Relaxed structures: amorphous Al67B33 oxynitride with 24% N

A learned potential made each cell by melting and quenching, and DFT then relaxed it at 0 K.

A cell of the glass, with its volume free (Al29B15N14O45), relaxed in r2SCAN+rVV10:
103
Lattice="10.4543 0 0 0 10.4543 0 0 0 10.4543" pbc="T T T"
O 9.705 4.248 0.029
N 7.523 3.017 0.066
O 1.538 9.966 0.075
O 4.766 6.108 0.173
N 10.324 7.086 0.307
O 1.407 2.751 0.408
B 8.352 4.059 0.452
Al 5.825 2.673 0.638
O 7.866 10.43 0.569
N 4.301 3.726 0.729
O 3.579 0.433 0.927
B 2.269 0.27 0.974
B 4.829 5.035 0.974
Al 1.577 7.175 1.017
O 9.562 1.341 1.06
Al 2.525 3.948 1.082
O 1.612 5.46 1.347
O 7.602 7.582 1.301
B 8.981 0.128 1.426
O 8.174 5.043 1.413
Al 10.133 5.321 1.515
Al 9.298 7.877 1.625
Al 0.449 2.22 1.777
O 1.526 0.759 2.091
N 9.585 9.559 2.229
Al 7.047 6.153 2.283
O 5.676 2.136 2.386
N 5.385 5.117 2.381
O 1.709 8.258 2.503
O 0.019 3.79 2.565
O 6.252 9.681 2.721
O 9.797 6.662 2.796
O 5.61 7.4 2.781
O 2.627 3.458 2.875
B 4.731 6.326 2.863
Al 0.865 9.775 2.914
Al 4.48 3.422 2.961
B 5.308 8.781 3.077
O 3.464 6.378 3.224
Al 6.506 0.849 3.329
N 8.271 1.049 3.698
N 4.16 9.062 3.847
O 7.642 5.832 3.924
Al 2.833 7.868 3.866
Al 1.146 4.088 4.029
Al 9.131 9.956 4.121
Al 9.175 6.585 4.516
Al 8.779 2.484 4.624
N 0.451 10.136 4.615
O 8.473 8.334 4.739
O 0.162 2.676 4.772
O 4.666 3.33 4.803
O 5.692 0.799 4.965
O 2.462 4.857 5.127
N 0.269 5.627 5.075
Al 7.134 5.051 5.421
Al 4.942 9.686 5.365
N 7.432 3.287 5.46
O 2.27 7.294 5.503
Al 0.648 1.161 5.572
B 1.619 5.93 5.626
Al 5.898 2.369 5.736
B 7.583 8.849 5.758
Al 4.045 4.594 5.863
O 5.495 5.649 5.943
N 6.257 8.548 6.04
O 8.295 9.983 6.251
N 8.41 5.985 6.403
O 3.539 9.622 6.412
O 9.435 1.472 6.744
O 1.723 1.481 6.85
Al 10.113 5.369 6.881
Al 5.739 7.099 7.01
Al 2.798 8.098 7.041
B 8.447 0.465 7.225
O 1.476 5.798 7.196
O 5.382 2.242 7.408
Al 2.592 0.184 7.516
O 3.507 4.513 7.505
O 10.2 3.705 7.579
B 9.847 2.4 7.721
B 8.137 6.419 7.732
O 4.169 7.291 7.873
B 2.332 4.915 7.98
N 1.85 9.102 8.239
O 6.925 6.689 8.254
O 7.892 0.626 8.402
B 4.969 1.617 8.484
O 9.385 6.412 8.488
O 3.87 0.746 8.598
O 9.955 1.991 9.025
O 1.813 4.555 9.169
Al 0.484 3.482 9.502
O 8.681 8.404 9.529
B 9.512 7.339 9.594
B 1.968 9 9.605
Al 4.407 7.491 9.675
O 5.595 1.489 9.765
Al 8.375 1.463 9.943
N 5.48 8.895 9.977
Al 4.66 10.44 10.113
O 2.668 7.88 10.235
Al 7.208 8.77 10.452

A cell of the glass, with its volume free (Al30B14N14O45), relaxed in r2SCAN+rVV10:
103
Lattice="10.7485 0 0 0 10.7485 0 0 0 10.7485" pbc="T T T"
O 8.321 6.263 0.046
Al 5.026 1.478 0.168
O 4.403 6.967 0.216
B 7.925 7.859 0.242
Al 5.59 4.243 0.353
B 1.222 6.02 0.52
O 5.915 0.064 0.61
O 9.253 8.429 0.674
N 1.964 10.59 0.771
O 10.211 2.527 1.099
O 5.658 2.748 1.264
N 7.087 7.72 1.572
O 0.809 5.883 1.702
Al 7.674 5.902 1.686
Al 5.317 6.984 1.654
N 5.935 5.246 1.822
B 2.034 9.815 1.795
B 6.139 10.48 1.864
B 9.863 1.978 2.297
O 7.424 10.099 2.349
N 8.837 4.999 2.637
B 7.539 8.587 2.619
O 10.488 0.797 2.716
Al 5.495 3.739 2.919
N 2.238 9.033 2.899
O 5.149 10.451 2.854
N 8.804 2.455 3.086
B 8.297 3.791 3.085
Al 10.533 5.414 3.14
O 4.68 7.59 3.269
Al 3.984 9.254 3.501
O 4.493 2.335 3.603
O 7.023 3.645 3.916
N 7.969 8.43 3.924
O 0.423 4.132 4.035
O 10.609 7.055 4.033
B 10.716 0.609 4.052
O 4.316 4.738 4.072
Al 8.032 10.234 4.107
Al 1.357 8.02 4.183
Al 5.119 0.955 4.526
Al 4.244 6.417 4.577
Al 7.968 2.283 4.702
O 9.721 10.529 4.707
N 1.005 1.195 4.812
Al 3.716 3.3 4.923
Al 9.014 7.343 4.939
N 6.965 0.716 5.024
O 2.656 7.059 5.069
N 3.986 10.288 5.103
Al 0.475 2.928 5.24
O 8.428 5.799 5.345
Al 2.176 0.019 5.531
N 1.273 9.147 5.679
O 9.323 2.682 5.761
O 2.24 3.617 5.801
O 4.599 2.231 6.048
O 5.187 6.464 6.039
Al 10.368 9.638 6.207
O 9.195 8.352 6.467
B 4.375 9.865 6.48
Al 2.398 8.009 6.64
Al 7.672 5.431 6.768
Al 6.826 0.57 6.905
O 3.908 8.773 7.057
O 5.158 0.039 7.237
O 2.528 0.686 7.207
O 6.047 4.677 7.232
B 5.044 5.728 7.164
O 0.4 2.788 7.333
O 7.352 2.187 7.429
O 10.524 0.11 7.472
Al 9.213 2.815 7.532
Al 1.779 3.939 7.452
Al 4.055 1.584 7.619
O 7.828 10.191 7.803
O 0.976 5.362 7.896
Al 1.053 1.237 7.965
O 8.637 4.432 7.99
O 7.656 6.689 8.014
O 4.093 5.876 8.114
O 1.613 7.611 8.116
Al 8.17 8.38 8.23
O 2.889 2.994 8.411
Al 6.324 3.278 8.374
Al 9.246 0.005 8.709
B 1.35 6.42 8.655
O 9.345 1.812 9.019
N 5.044 2.217 9.115
O 9.703 8.946 9.085
Al 7.98 5.492 9.308
O 1.096 1.257 9.73
B 3.679 2.885 9.662
O 6.762 4.305 9.779
Al 3.628 5.964 9.831
O 7.373 8.391 9.855
N 1.752 6.146 10.061
O 3.997 4.253 10.285
B 9.588 9.267 10.448
Al 10.282 1.521 10.511
O 9.568 10.66 10.551
B 2.192 0.963 10.711
N 3.255 1.854 10.682

A cell of the glass, with its volume free (Al28B14N14O42), relaxed in r2SCAN+rVV10:
98
Lattice="10.1664 0 0 0 10.1664 0 0 0 10.1664" pbc="T T T"
Al 4.839 5.957 0.008
O 0.92 0.069 0.1
Al 6.665 8.004 0.066
N 6.161 1.062 0.188
O 9.061 1.648 0.234
O 6.676 6.278 0.244
Al 2.22 9.189 0.27
B 8.386 2.839 0.399
O 4.818 7.774 0.411
B 9.254 8.257 0.448
Al 7.059 4.632 0.633
O 1.523 2.811 0.802
N 8.011 9.014 0.904
O 2.108 7.499 1.04
O 4.318 2.241 1.305
B 5.331 1.351 1.362
O 3.39 9.563 1.486
O 7.621 3.048 1.552
N 9.921 7.75 1.6
O 4 5.768 1.805
B 1.027 7.186 1.85
Al 3.74 7.698 1.896
Al 2.721 2.596 1.976
O 7.545 5.212 2.417
O 5.54 0.583 2.511
Al 8.763 8.858 2.654
B 3.846 4.859 2.956
B 7.277 6.355 3.106
O 1.215 6.5 3.065
Al 3.86 10.131 3.086
O 2.715 1.321 3.308
Al 7.812 3.608 3.345
N 2.7 3.987 3.258
N 6.035 6.976 3.546
O 3.789 8.337 3.565
N 8.19 7.327 3.737
O 7.997 10.113 3.759
O 9.421 3.112 3.872
N 4.821 4.872 3.989
Al 10.008 7.086 4.042
Al 6.419 0.768 4.13
O 6.623 2.523 4.101
O 0.043 8.866 4.06
B 5.179 6.167 4.356
B 6.927 7.748 4.409
Al 1.481 4.778 4.528
Al 2.848 2.506 4.618
O 4.761 0.081 4.721
B 10.108 2.527 4.884
O 7.352 4.667 4.941
O 10.038 5.553 4.968
Al 9.247 9.901 5.068
Al 5.703 3.741 5.16
Al 4.419 8.459 5.284
O 4.396 2.529 5.436
N 1.224 3.033 5.382
O 6.472 8.436 5.467
O 4.747 6.683 5.592
N 9.617 1.405 5.742
O 2.396 5.704 5.939
Al 8.692 4.908 5.995
O 2.542 8.11 6.016
O 6.72 0.778 6.101
O 2.739 0.917 6.384
Al 4.609 0.981 6.373
B 1.864 6.963 6.408
O 8.757 8.893 6.464
Al 1.088 1.538 6.764
Al 8.123 1.646 6.862
O 5.34 4.392 6.89
Al 4.017 5.592 6.88
O 4.44 9.282 6.937
Al 7.097 9.3 7.062
O 8.234 3.368 7.167
Al 2.562 9.483 7.215
N 0.774 7.027 7.277
O 0.859 9.957 7.443
N 9.015 5.465 7.71
Al 9.987 8.558 7.717
B 0.215 5.829 7.894
N 4.993 1.716 8.082
O 3.1 3.954 8.076
O 8.116 0.556 8.211
O 1.116 2.507 8.337
B 8.539 4.232 8.289
Al 4.799 3.513 8.36
B 1.767 3.816 8.368
O 4.256 6.491 8.431
O 1.046 4.936 8.582
Al 4.622 8.298 8.575
N 6.398 8.688 8.604
O 2.999 8.994 8.879
B 5.543 1.288 9.189
O 9.49 8.125 9.302
N 8.304 3.898 9.641
Al 7.832 0.321 9.932
O 5.384 4.267 9.868
Al 0.675 1.72 9.999

A cell of the glass, with its volume free (Al30B14N14O45), relaxed in r2SCAN+rVV10:
103
Lattice="10.2958 0 0 0 10.2958 0 0 0 10.2958" pbc="T T T"
O 7.329 9.744 0.048
N 7.356 4.398 0.123
O 4.672 4.705 0.169
O 0.855 1.316 0.335
O 9.761 4.192 0.289
Al 3.681 8.638 0.303
Al 5.862 3.444 0.405
O 3.303 0.137 0.612
B 6.11 9.276 0.614
O 8.591 1.859 0.793
B 8.5 4.245 0.902
Al 3.43 5.699 1.04
O 1.901 4.71 1.246
Al 9.167 8.549 1.435
O 3.5 7.427 1.659
N 5.304 2.41 1.805
O 7.646 7.687 1.755
O 5.674 9.674 1.847
Al 3.866 1.219 1.91
O 0.087 7.396 2.035
O 8.563 4.072 2.264
Al 8.839 1.363 2.434
O 2.376 2.223 2.487
O 9.186 9.925 2.556
B 6.248 2.029 2.679
Al 2.387 4.017 2.794
O 3.719 5.217 2.822
B 7.081 7.087 2.78
B 1.252 1.423 2.887
O 1.48 0.046 3.111
O 7.34 5.851 3.281
B 0.443 7.409 3.321
N 7.273 1.612 3.412
N 0.018 1.896 3.409
B 8.302 4.836 3.359
Al 3.373 6.939 3.416
O 4.136 0.521 3.476
Al 5.224 9.394 3.535
O 6.076 7.706 3.639
O 1.599 6.701 3.73
O 3.643 8.579 4.135
Al 10.149 9.882 4.158
O 10.143 8.116 4.314
O 1.548 4.148 4.362
Al 2.72 10.126 4.378
Al 10.234 3.286 4.596
N 8.929 4.545 4.573
Al 7.337 0.851 5.065
O 4.302 3.245 5.098
O 6.008 9.954 5.14
Al 1.738 5.739 5.219
O 2.667 1.431 5.28
Al 6.294 7.045 5.293
N 3.58 6.201 5.401
O 8.748 10.051 5.365
B 3.331 2.543 5.646
O 6.282 5.324 5.709
O 1.158 9.993 5.652
Al 4.665 4.777 5.839
O 7.958 7.122 5.857
Al 8.102 5.299 5.975
B 3.742 7.46 6.138
N 10.282 2.631 6.344
O 7.192 1.89 6.412
O 5.097 7.893 6.375
Al 8.708 8.611 6.461
Al 1.302 1.362 6.553
N 0.771 5.774 6.717
O 2.784 8.183 6.703
Al 5.719 9.575 6.846
O 2.744 2.89 6.919
Al 8.552 2.572 7.17
Al 0.188 4.181 7.394
Al 1.49 9.095 7.406
O 4.344 4.428 7.642
N 8.564 4.454 7.555
B 0.422 6.761 7.645
N 10.135 8.137 7.574
O 7.242 9.01 7.558
O 4.966 0.493 7.828
B 3.637 3.258 7.9
O 1.592 0.476 8.05
O 6.162 6.265 8.522
B 5.066 1.505 8.695
O 8.931 1.73 8.68
O 3.989 2.407 8.889
O 0.962 3.609 8.874
Al 7.714 5.372 8.932
Al 4.565 5.672 8.981
Al 6.82 7.963 9.008
N 0.536 6.64 9.168
O 8.385 7.064 9.172
B 9.717 7.771 9.179
B 1.936 7.239 9.38
N 2.2 8.629 9.41
O 6.154 1.89 9.478
N 2.896 6.185 9.536
Al 1.783 0.118 9.842
Al 7.741 1.044 9.804
Al 10.071 2.466 9.952
Al 1.03 4.99 10.035
N 5.377 8.459 9.995
O 9.749 8.811 10.093

A cell of the glass, with its volume free (Al29B15N14O45), relaxed in r2SCAN+rVV10:
103
Lattice="10.334 0 0 0 10.334 0 0 0 10.334" pbc="T T T"
Al 5.134 1.179 0.039
O 6.943 5.896 0.198
N 4.028 2.608 0.282
Al 2.28 5.245 0.273
Al 6.053 8.624 0.721
O 3.973 5.31 0.76
O 7.724 9.143 1.249
O 5.203 10.135 1.159
Al 7.517 2.308 1.428
Al 0.14 1.091 1.476
O 1.129 4.771 1.561
Al 9.557 4.975 1.556
O 0.32 9.741 1.693
Al 4.403 3.71 1.751
Al 9.953 8.123 1.84
O 8.75 1.207 2.041
O 8.217 3.851 2.06
O 5.637 7.951 2.35
N 5.903 2.49 2.354
O 9.338 6.475 2.429
O 3.07 8.998 2.457
O 1.346 1.33 2.729
O 5.487 4.927 2.722
Al 8.006 10.055 2.747
B 1.616 4.421 2.848
B 2.535 7.718 2.829
O 2.826 3.692 2.887
Al 4.753 9.514 2.882
N 1.14 7.781 2.987
Al 5.011 6.533 3.128
O 3.302 6.649 3.126
Al 1.51 9.759 3.064
B 5.465 1.409 3.197
Al 6.799 3.925 3.301
N 6.42 0.272 3.567
O 9.01 8.905 3.602
N 4.116 1.147 3.662
Al 2.508 2.114 3.796
Al 0.172 6.48 3.802
N 0.717 4.722 3.892
O 7.669 5.28 4.52
O 4.5 8.914 4.69
O 2.011 10.111 4.765
O 5.611 6.546 4.888
B 6.452 0.028 5.002
N 6.986 3.087 4.969
Al 3.795 0.106 5.231
B 7.974 3.959 5.336
B 6.768 5.975 5.324
Al 0.5 3.804 5.431
O 10.241 7.122 5.432
Al 9.08 8.686 5.382
N 1.629 2.362 5.467
O 7.282 9.455 5.569
O 5.557 0.729 5.858
Al 4.492 7.64 5.908
Al 5.638 2.531 6.048
O 4.159 3.39 6.04
O 9.118 3.888 6.073
O 9.943 10.069 6.056
Al 1.281 0.638 6.216
O 2.957 6.959 6.234
Al 1.311 6.519 6.539
O 7.093 6.02 6.65
Al 2.61 3.352 6.813
O 3.095 0.377 6.866
N 1.136 4.649 6.992
O 8.36 7.998 7.013
B 8.211 6.66 7.14
B 9.499 0.384 7.283
O 5.404 8.379 7.286
Al 7.106 9.257 7.506
N 8.149 0.454 7.74
O 6.257 2.837 7.718
N 0.383 0.936 7.846
O 9.127 5.971 7.828
B 3.655 0.922 8.036
Al 9.82 4.313 7.963
O 0.821 7.435 8.01
O 3.101 2.227 8.284
B 6.176 4.069 8.397
Al 7.686 1.981 8.573
O 5.167 4.912 8.586
O 9.364 2.736 8.651
Al 4.436 8.838 8.723
N 4.627 0.323 8.828
O 2.765 8.521 8.799
B 1.836 7.634 8.94
B 0.056 1.745 8.955
O 7.438 4.229 8.964
Al 10.029 6.749 9.331
O 7.168 8.828 9.4
O 2.267 3.966 9.466
B 3.154 2.936 9.574
B 7.91 5.162 9.914
Al 5.236 5.949 10.022
O 1.581 6.732 10.008
O 4.966 7.682 9.986
N 9.358 5.153 10.076
O 6.927 1.789 10.187
O 0.406 1.722 10.252
N 9.465 8.096 10.322
B 8.255 8.724 10.291

A cell of the glass, with its volume free (Al28B14N14O42), relaxed in r2SCAN+rVV10:
98
Lattice="10.1633 0 0 0 10.1633 0 0 0 10.1633" pbc="T T T"
Al 9.011 3.238 0.072
O 3.295 6.867 0.239
B 2.262 7.843 0.2
O 8.263 4.81 0.52
O 5.535 8.435 0.609
O 4.837 0.946 0.736
Al 6.499 1.741 0.701
Al 7.791 9.188 0.807
O 9.661 9.389 0.91
Al 3.067 0.698 1.149
N 1.147 4.35 1.141
B 6.986 4.575 1.16
N 2.572 8.939 1.151
O 6.285 5.717 1.325
Al 4.131 7.908 1.473
O 9.659 2.525 1.622
O 6.662 3.312 1.555
O 7.5 0.738 1.862
B 0.598 3.314 1.948
Al 0.838 8.794 1.909
O 7.602 8.282 2.328
O 2.206 1.557 2.406
O 0.7 7.152 2.5
Al 6.545 6.891 2.559
Al 1.393 5.51 2.671
Al 8.448 1.845 2.876
N 4.806 7.469 3.124
O 3.015 5.798 3.202
O 1.008 3.32 3.309
O 4.188 0.151 3.454
B 1.706 2.068 3.53
O 0.839 9.315 3.623
B 4.101 6.332 3.757
Al 8.012 9.215 3.768
O 9.145 0.478 3.931
N 8.411 3.191 4.091
O 0.298 5.494 4.14
N 7.149 6.04 4.051
B 0.4 0.308 4.179
O 6.406 1.893 4.336
Al 0.222 7.28 4.293
Al 4.917 8.979 4.256
Al 4.578 1.536 4.391
O 3.63 2.956 4.554
B 7.118 3.096 4.591
N 1.24 1.351 4.723
O 6.554 9.595 4.656
B 6.165 5.294 4.751
N 8.733 7.914 4.848
Al 9.818 4.046 4.88
N 4.736 5.732 4.964
B 7.639 6.915 5.076
N 6.344 4.033 5.451
Al 4.384 4.038 5.663
O 1.169 7.478 5.754
O 4.377 8.365 5.824
Al 6.644 0.831 5.946
B 1.471 2.091 6.02
O 4.85 1.016 6.108
O 0.971 3.425 6.058
Al 5.236 6.884 6.417
N 7.023 7.041 6.386
O 9.073 4.499 6.5
Al 8.237 8.367 6.632
B 0.912 8.221 6.84
O 7.468 2.154 7.009
Al 7.453 3.979 7.021
O 7.575 9.924 7.05
N 2.083 1.581 7.172
O 4.089 4.232 7.371
Al 3.541 8.531 7.361
O 9.803 8.329 7.454
O 1.889 8.876 7.503
Al 3.816 1.219 7.584
Al 0.335 4.374 7.6
O 4.17 6.928 7.855
O 4.292 9.779 8.331
Al 7.995 0.998 8.357
O 7.073 5.006 8.352
O 4.873 2.269 8.514
B 4.528 3.573 8.56
O 9.727 5.887 8.619
O 9.716 0.465 8.711
Al 1.065 1.492 8.721
N 1.751 5.213 8.867
Al 3.565 5.694 9.009
N 0.316 3.237 9.129
B 0.796 6.315 9.114
Al 8.061 6.081 9.294
Al 9.835 8.827 9.287
O 6.985 0.054 9.623
O 7.735 2.29 9.613
O 4.444 4.345 9.665
N 1.038 7.584 9.7
O 8.228 7.851 9.653
Al 5.287 9.799 9.755
O 2.257 1.143 9.873
B 1.179 4.214 9.856
